Relaxed structures: amorphous Ti51La27Nb22 oxide

A learned potential made each cell by melting and quenching, and DFT then relaxed it at 0 K.

A cell of the glass, with its volume free (La9Nb7O65Ti17), relaxed in r2SCAN+rVV10:
98
Lattice="10.9572 0 0 0 10.9572 0 0 0 10.9572" pbc="T T T"
O 10.404 10.94 0.15
La 6.268 2.64 0.405
O 5.496 8.948 0.592
O 8.609 9.197 0.924
O 2.571 4.659 0.956
O 3 10.353 0.971
Nb 0.954 5.788 1.147
O 10.561 4.175 1.242
O 8.912 1.924 1.335
O 9.97 6.626 1.399
Ti 9.09 0.1 1.54
Nb 8.729 5.207 1.459
O 1.381 1.102 1.649
O 7.434 6.766 1.629
Ti 6.966 8.742 1.559
O 1.509 7.347 1.867
O 3.998 2.198 2.045
O 6.94 4.419 2.074
O 7.221 10.61 2.163
La 3.6 8.279 2.31
O 4.555 6.061 2.642
O 4.701 10.589 2.55
Nb 2.988 0.746 2.675
O 6.598 2.103 2.714
O 10.017 0.115 3.041
La 10.774 2.611 3.106
Ti 6.286 5.996 3.057
O 6.131 8.165 3.19
O 8.905 4.664 3.427
O 1.302 4.977 3.407
La 3.653 4.016 3.548
Nb 6.026 0.519 3.568
O 2.372 10.119 3.84
Ti 7.396 3.348 3.929
O 2.079 2.129 3.994
O 5.911 4.506 4.261
O 8.906 2.276 4.448
O 2.127 7.456 4.52
O 4.37 0.878 4.57
O 7.359 6.636 4.668
O 7.085 10.29 4.682
O 10.326 6.896 4.804
O 6.547 1.907 5.098
Nb 1.063 5.827 5.075
Nb 6.686 8.436 5.131
Ti 8.946 5.65 5.273
O 4.848 8.847 5.278
Ti 2.019 9.08 5.288
La 9.404 10.892 5.299
O 10.611 4.48 5.593
O 0.267 9.346 5.742
O 0.029 1.779 5.78
O 8.021 4.114 5.922
O 2.613 5.117 5.909
Ti 1.852 2.051 5.953
O 3.833 2.963 5.968
O 8.461 8.773 6.054
Ti 5.179 1.691 6.229
Ti 9.48 2.968 6.458
Ti 10.329 7.836 6.607
O 2.506 0.721 6.938
O 8.909 6.427 6.944
O 2.925 8.962 6.924
O 0.859 6.904 6.964
O 5.449 0.032 7.14
O 8.625 1.306 7.113
O 6.269 8.095 7.091
Ti 4.745 9.321 7.208
O 5.219 5.092 7.38
O 1.697 3.077 7.452
Nb 3.612 4.321 7.511
O 6.169 2.405 7.656
O 9.464 3.654 8.103
Ti 7.935 8.484 8.057
O 9.917 8.652 8.188
Ti 7.209 0.997 8.32
La 7.4 5.028 8.446
Ti 2.481 1.63 8.634
O 7.559 10.102 8.673
O 3.818 2.849 8.817
O 2.958 5.434 8.947
La 2.305 7.748 8.936
O 4.489 9.021 9.011
O 7.905 7.259 9.354
O 2.981 0.142 9.604
O 7.838 1.892 9.718
O 1.058 1.621 9.797
O 5.576 0.589 10.264
La 9.987 2.648 10.261
O 1.22 9.251 10.281
O 0.726 6.32 10.353
O 5.424 4.643 10.462
La 10.086 8.256 10.538
Ti 4.485 10.229 10.481
O 8.326 4.492 10.728
Ti 3.785 5.364 10.667
Ti 1.381 0.026 10.916
O 3.627 7.091 10.931

A cell of the glass, with its volume free (La9Nb7O65Ti17), relaxed in r2SCAN+rVV10:
98
Lattice="10.7589 0 0 0 10.7589 0 0 0 10.7589" pbc="T T T"
La 9.495 5.826 0.027
O 7.352 1.695 0.113
Ti 3.757 2.817 0.388
O 6.987 6.446 0.43
O 2.415 7.245 0.431
O 10.356 0.905 0.553
O 8.781 3.57 0.553
O 5.666 3.679 0.591
O 7.692 9.798 0.64
Ti 5.323 5.526 1.043
O 3.318 4.639 1.119
O 9.737 7.924 1.138
O 3.344 9.38 1.295
O 5.323 0.143 1.428
Ti 7.174 3.314 1.631
Ti 1.38 4.859 1.797
La 1.734 0.654 1.959
O 3.696 2.091 2.05
O 10.371 5.174 2.185
O 4.511 6.716 2.213
Ti 2.518 7.953 2.243
O 1.058 3.117 2.38
O 1.01 8.97 2.392
La 5.821 8.735 2.537
O 6.434 4.886 2.565
O 6.63 2.012 2.748
Nb 9.745 8.712 2.915
Ti 5.024 1.077 3.07
O 1.915 6.191 3.114
O 7.967 8.049 3.072
O 8.48 3.581 3.249
Ti 10.289 3.477 3.434
O 9.559 10.412 3.544
O 3.433 8.536 3.798
O 3.262 0.463 4.042
La 8.148 5.928 4.054
O 5.831 10.614 4.071
La 4.333 5.209 4.201
O 10.23 7.443 4.203
O 4.808 2.621 4.531
O 5.946 7.099 4.522
O 10.133 2.012 4.577
O 10.52 4.737 4.704
O 1.017 10.151 4.943
O 2.001 2.811 5.019
Ti 0.814 6.38 4.999
La 7.317 2.199 5.05
Ti 2.69 9.487 5.199
Ti 10.316 0.423 5.479
Nb 3.386 1.813 5.54
O 6.559 4.575 5.518
O 2.188 5.36 5.658
O 1.815 7.857 5.898
O 8.473 0.447 6.195
O 4.372 6.192 6.346
O 7.881 6.735 6.336
Nb 5.912 7.513 6.346
O 3.069 0.08 6.546
O 4.253 8.709 6.48
O 10.615 6.271 6.63
O 8.691 3.587 6.69
O 6.576 9.297 6.694
La 0.51 3.703 6.847
O 0.36 1.171 6.893
O 5.193 1.406 6.907
Ti 2.778 6.722 7.039
Nb 7.434 4.814 7.26
O 9.578 9.091 7.314
O 3.008 2.602 7.396
Ti 4.901 10.319 7.419
Ti 8.09 10.13 7.628
Ti 9.475 7.211 7.725
O 6.095 6.609 8.049
O 6.249 3.722 8.225
O 1.986 5.37 8.16
Ti 4.689 2.769 8.38
O 8.635 5.606 8.552
La 1.858 0.851 8.699
O 6.415 10.623 8.679
O 3.055 7.448 8.785
O 3.822 10.095 8.867
O 8.909 0.468 9.026
O 7.927 8.266 9.048
O 10.51 2.82 9.11
O 10.517 7.302 9.178
O 3.667 3.959 9.454
Ti 6.398 7.429 9.739
O 4.729 1.69 9.803
Nb 2.784 5.7 9.877
O 1.597 9.765 10.126
Nb 9.334 1.986 10.24
O 4.706 6.191 10.191
Ti 3.185 8.847 10.243
La 9.961 9.35 10.188
O 5.359 8.768 10.441
Nb 6.426 0.063 10.633
O 1.088 5.08 10.728
O 2.233 1.901 10.752

A cell of the glass, with its volume free (La9Nb7O65Ti17), relaxed in r2SCAN+rVV10:
98
Lattice="10.9039 0 0 0 10.9039 0 0 0 10.9039" pbc="T T T"
O 7.472 4.656 0.162
O 6.304 6.967 0.276
Nb 2.786 5.898 0.431
O 1.225 10.102 0.437
O 4.618 4.575 0.75
Nb 0.576 8.289 0.916
O 3.628 10.355 0.935
O 5.215 1.642 1.013
O 6.562 10.436 1.109
Ti 3.815 2.797 1.15
O 2.263 1.746 1.292
Ti 8.887 4.243 1.354
O 2.324 4.34 1.451
O 1.219 6.637 1.574
Ti 8.25 9.441 1.617
Ti 7.03 1.452 1.654
O 3.985 6.787 1.788
Ti 1.923 0.079 2.006
O 10.486 3.271 1.979
Ti 5.787 7.327 1.967
O 10.066 8.945 2.02
O 8.682 0.418 2.076
Ti 5.002 10.67 2.187
O 7.986 2.919 2.281
O 9.177 5.691 2.376
O 7.587 7.945 2.546
O 0.369 0.622 2.946
Ti 9.749 1.744 2.867
O 6.063 5.814 2.867
O 1.827 9.195 2.878
O 4.259 3.174 2.976
Ti 4.359 5.001 2.993
O 5.174 9.062 2.959
O 6.115 0.91 3.241
O 3.447 0.213 3.378
La 0.656 4.976 3.447
O 2.806 5.651 3.844
Nb 8.787 6.879 4.057
O 10.621 7.258 4.186
Ti 3.22 9.31 4.205
O 9.191 1.803 4.502
La 10.674 9.673 4.487
O 4.037 7.746 4.594
O 8.589 8.739 4.668
O 4.851 4.914 4.909
O 9.625 5.125 5.014
La 4.83 1.56 5.202
O 1.438 3.461 5.207
Ti 3.651 6.186 5.449
O 7.518 6.51 5.441
La 6.35 8.709 5.543
O 1.884 9.377 5.518
O 4.297 10.039 5.741
O 6.861 2.713 5.797
O 7.05 0.089 5.924
Ti 8.135 1.438 6.114
O 9.975 0.481 6.457
O 2.859 0.969 6.642
O 2.398 5.773 6.697
Ti 1.889 3.867 6.812
La 6.262 4.741 6.796
Ti 9.721 5.31 6.825
O 4.921 6.863 6.812
Ti 2.752 10.135 7.037
O 3.89 3.379 7.071
O 9.901 7.007 7.454
O 0.308 4.7 7.551
O 8.448 4.534 7.927
O 0.902 9.642 7.9
O 3.272 8.485 8.038
O 6.499 8.677 8.02
O 5.224 1.09 8.101
O 8.168 1.778 8.096
O 1.678 2.598 8.192
Nb 10.36 10.827 8.195
Nb 3.607 1.968 8.396
La 1.229 7.062 8.387
O 8.887 9.781 8.523
Nb 4.973 7.65 8.611
O 6.427 6.224 8.778
O 2.894 0.075 9.005
O 6.185 3.716 9.152
La 8.419 7.462 9.239
Nb 8.008 3.16 9.422
La 6.777 10.743 9.385
O 10.578 1.147 9.54
O 4.144 6.241 9.769
O 4.85 9.138 9.931
O 1.635 5.315 9.96
O 3.48 2.741 10.102
O 10.575 7.665 10.345
Ti 3.08 9.648 10.254
La 0.91 2.969 10.405
O 9.585 3.795 10.432
Ti 5.862 5.257 10.368
O 2.306 7.924 10.59
O 7.578 1.779 10.696
O 8.248 9.091 10.845

A cell of the glass, with its volume free (La8Nb8O66Ti17), relaxed in r2SCAN+rVV10:
99
Lattice="10.8255 0 0 0 10.8255 0 0 0 10.8255" pbc="T T T"
O 2.005 5.276 0.112
O 1.658 2.561 0.369
Ti 9 1.948 0.51
O 5.279 2.732 0.524
O 5.925 9.239 0.505
O 2.2 8.551 0.632
Ti 0.252 4.634 0.826
O 10.181 8.866 0.773
Ti 5.515 7.31 1.03
Ti 6.367 3.988 1.103
O 4.841 5.557 1.228
O 9.705 0.694 1.468
O 9.958 3.274 1.496
O 10.526 6.191 1.458
O 3.611 0.28 1.721
O 7.573 2.515 1.653
Ti 3.101 4.901 1.848
O 7.12 6.935 1.818
La 5.907 0.781 2.005
Ti 2.849 9.53 2.015
O 4.421 8.212 2.316
Ti 10.211 9.861 2.305
O 1.149 10.359 2.345
O 1.301 4.3 2.396
La 1.783 1.904 2.663
O 2.732 6.363 2.814
O 3.704 3.54 2.884
O 6.468 4.388 2.96
O 9.02 5.259 3.266
O 8.602 10.218 3.377
Nb 7.372 5.949 3.622
O 10.352 8.511 3.702
La 8.968 2.88 3.807
La 0.421 6.161 3.766
O 2.776 9.18 3.913
O 6.722 2.065 4.097
O 4.973 0.411 4.214
O 10.707 1.194 4.233
Nb 3.837 7.425 4.168
O 5.287 6.259 4.271
O 7.869 7.558 4.521
O 2.366 0.935 4.813
Ti 8.919 9.112 4.775
O 0.132 4.059 5.029
La 4.939 3.976 5.065
Ti 3.627 10.389 5.121
O 2.446 6.811 5.268
O 7.533 5.076 5.416
O 7.03 9.974 5.354
O 4.671 8.615 5.466
Nb 6.471 0.973 5.595
Ti 0.711 0.508 5.652
O 8.343 1.6 6.043
O 2.74 3.699 6.026
O 9.999 6.683 6.009
O 10.277 9.827 6.153
Ti 8.294 6.451 6.463
O 5.552 2.274 6.576
Nb 1.038 3.832 6.648
O 2.318 10.02 6.583
O 4.809 10.706 6.673
O 8.226 8.429 6.752
Ti 6.126 8.968 6.762
O 0.43 1.83 6.879
O 6.239 7.122 6.961
La 1.282 7.798 7.066
O 5.423 4.814 7.419
O 9.775 3.792 7.502
Ti 9.144 2.034 7.628
O 1.164 5.506 7.59
O 7.171 10.414 7.861
Nb 9.115 9.501 8.066
Nb 3.508 10.341 8.239
O 8.281 5.969 8.294
O 3.258 6.715 8.264
O 9.637 0.379 8.383
Nb 5.099 6.386 8.392
O 5.093 8.848 8.418
O 7.734 2.75 8.55
O 2.675 1.076 8.695
O 1.744 3.431 8.69
La 5.277 2.795 8.871
O 10.541 8.455 8.896
Ti 8.797 4.373 9.01
O 2.298 9.112 8.961
Ti 2.42 5.105 9.158
O 4.964 0.39 9.394
O 4.144 4.753 9.508
O 8.065 8.86 9.577
Ti 1.128 1.9 9.7
O 10.047 2.404 9.773
Nb 6.51 10.142 9.782
O 10.131 5.109 10.017
O 5.941 6.858 10.054
O 0.838 0.102 10.301
Ti 0.887 9.206 10.363
O 7.436 0.676 10.627
O 7.499 4.505 10.57
La 8.806 6.985 10.804

A cell of the glass, with its volume free (La10Nb8O69Ti17), relaxed in r2SCAN+rVV10:
104
Lattice="11.0022 0 0 0 11.0022 0 0 0 11.0022" pbc="T T T"
La 2.797 3.663 0.29
Ti 4.554 6.556 0.319
Ti 10.481 1.649 0.528
O 7.96 1.893 0.499
O 4.941 4.598 0.452
O 7.705 4.706 0.489
O 3.992 8.27 0.541
O 4.167 1.753 0.786
O 0.719 4.975 0.836
O 7.508 8.407 0.885
Ti 6.169 1.519 1.003
Nb 9.777 4.856 1.066
O 6.047 10.719 1.179
Ti 3.097 0.505 1.487
O 1.077 7.76 1.502
O 6.109 6.495 1.56
Ti 10.918 9.592 1.698
O 1.692 10.123 1.746
O 10.08 3.007 1.773
Ti 6.256 4.564 1.783
O 10.266 0.349 1.863
O 3.166 5.934 2.045
O 8.727 6.351 1.986
O 5.726 2.877 2.199
Ti 1.244 6.19 2.237
O 2.063 1.833 2.38
Ti 6.958 7.929 2.689
O 4.085 10.908 2.864
O 7.078 1.109 3.041
O 10.568 5.283 2.988
O 5.359 8.663 3.024
O 10.194 8.662 3.073
O 7.763 4.089 3.186
Ti 6.138 10.544 3.23
O 5.205 4.894 3.526
La 3 8.769 3.46
O 7.665 9.489 3.497
La 9.323 1.801 3.695
Ti 3.582 5.534 3.9
Nb 8.746 5.573 3.926
O 1.711 6.567 3.99
O 2.546 4 4.11
O 7.362 6.801 4.119
Ti 2.157 2.041 4.183
La 5.954 2.815 4.591
O 0.525 2.3 4.909
Nb 9.645 8.859 4.905
O 5.746 0.02 5.036
O 2.214 0.231 4.958
O 4.069 6.947 5.04
O 9.374 3.939 5.086
O 3.819 2.037 5.163
O 9.593 10.761 5.167
La 0.601 4.811 5.33
O 9.759 6.54 5.303
O 3.744 9.367 5.592
O 7.898 1.912 5.709
O 0.202 8.759 5.834
Nb 3.976 0.282 6.02
O 8.261 8.558 6.159
O 7.101 4.446 6.283
Ti 8.528 3.288 6.72
Nb 4.571 7.94 6.733
La 0.523 10.998 6.727
O 2.377 5.253 6.789
La 7.493 10.718 6.758
O 5.934 6.71 7.068
O 5.349 1.435 7.172
O 10.174 4.447 7.493
O 5.505 9.422 7.528
O 3.026 0.222 7.595
La 9.419 7.126 7.8
O 9.374 1.994 7.922
Ti 6.451 5.151 7.898
O 9.759 9.749 8.002
O 1.046 1.908 8.073
O 3.35 7.605 8.094
O 7.254 3.139 8.445
O 4.881 4.364 8.372
Nb 2.201 5.894 8.471
Ti 5.162 2.518 8.626
O 0.745 7.002 8.579
Nb 10.875 3.187 8.718
O 7.781 5.824 8.932
O 1.156 10.364 9.003
O 1.374 4.29 9.245
O 7.608 10.924 9.193
O 3.493 2.29 9.286
Ti 2.273 0.747 9.367
O 8.221 8.3 9.57
Ti 9.237 9.911 9.648
Ti 8.009 1.796 9.668
O 9.716 0.738 10.13
O 6.041 1.634 10.052
O 5.862 7.034 10.1
O 3.053 6.079 10.243
La 5.733 9.496 10.183
O 9.885 3.304 10.343
La 1.893 8.617 10.349
O 3.257 10.675 10.539
O 9.625 6.202 10.656
O 1.207 1.675 10.824
Nb 7.731 6.731 10.923
O 10.495 9.255 10.97

A cell of the glass, with its volume free (La9Nb7O65Ti17), relaxed in r2SCAN+rVV10:
98
Lattice="10.9449 0 0 0 10.9449 0 0 0 10.9449" pbc="T T T"
O 0.692 9.199 0.042
Nb 10.179 5.26 0.207
Ti 1.575 10.733 0.345
O 3.946 5.986 0.427
O 8.778 3.668 0.502
La 6.758 9.016 0.485
O 7.292 1.662 0.578
O 0.914 1.41 0.868
O 5.626 4.072 0.936
O 2.659 3.873 1.251
La 2.123 7.63 1.398
Nb 5.344 1.827 1.458
O 2.744 10.003 1.455
Ti 1.067 3.117 1.56
O 9.141 6.334 1.559
O 5.586 0.041 1.932
Ti 5.093 5.569 1.943
O 10.935 4.696 2.099
O 6.36 6.879 2.093
Ti 8.185 2.848 2.163
O 3.93 2.012 2.606
O 7.578 9.157 2.76
O 9.183 1.605 2.934
O 6.64 2.322 3.01
O 3.475 6.277 2.994
O 1.166 2.691 3.339
Nb 9.805 5.903 3.273
O 8.608 4.2 3.404
O 5.193 4.478 3.367
O 0.148 7.327 3.366
O 4.954 8.711 3.525
Ti 6.664 7.867 3.648
O 2.397 8.596 3.648
La 3.488 10.804 3.573
La 7.387 0.197 3.99
La 3.083 3.839 4.147
O 8.3 6.734 4.383
Ti 3.872 7.419 4.415
O 10.854 5.036 4.843
Ti 0.957 8.403 4.758
O 1.119 10.424 4.804
La 10.297 2.622 4.853
O 5.513 6.746 4.893
La 6.71 4.64 5.055
O 9.934 8.904 5.079
O 3.372 1.724 5.204
O 5.322 10.895 5.225
O 7.097 8.916 5.445
O 2.081 6.833 5.461
O 8.611 1.038 5.918
O 4.608 4.333 6.039
Nb 8.771 8.044 6.13
O 3.833 8.643 6.063
O 6.162 2.251 6.345
O 8.538 3.684 6.297
Ti 5.459 9.405 6.443
O 2.084 4.22 6.52
Ti 0.71 5.398 6.535
Ti 4.442 1.326 6.55
O 0.407 1.586 6.706
O 1.018 8.719 6.697
Nb 1.052 10.755 6.682
O 9.791 6.558 6.85
Ti 7.756 2.111 7.096
O 2.755 0.109 7.205
Ti 2.673 7.576 7.341
O 7.299 5.884 7.358
O 10.684 4.224 7.646
Ti 3.744 4.276 7.574
O 3.997 6.356 7.732
O 8.84 9.098 7.662
O 5.11 10.728 7.73
Ti 8.958 4.902 7.849
O 5.884 8.21 7.788
O 3.802 2.446 7.863
O 1.307 6.487 7.969
O 10.933 10.471 8.357
Nb 5.902 6.466 8.527
O 7.677 0.942 8.636
O 8.051 3.482 8.715
O 2.777 8.685 8.793
La 1.12 2.378 8.934
Ti 9.115 10.713 8.908
O 5.144 4.631 9.044
La 10.821 8.02 9.107
Ti 3.797 10.223 9.064
O 2.607 4.177 9.334
O 9.351 5.814 9.49
O 2.484 0.377 9.8
O 9.836 1.414 9.813
O 6.494 6.985 10.13
Ti 8.324 2.328 10.163
O 8.752 9.651 10.24
O 4.866 9.724 10.335
Nb 3.966 4.148 10.637
O 0.305 3.764 10.699
O 4.371 2.231 10.782
O 0.557 6.554 10.942
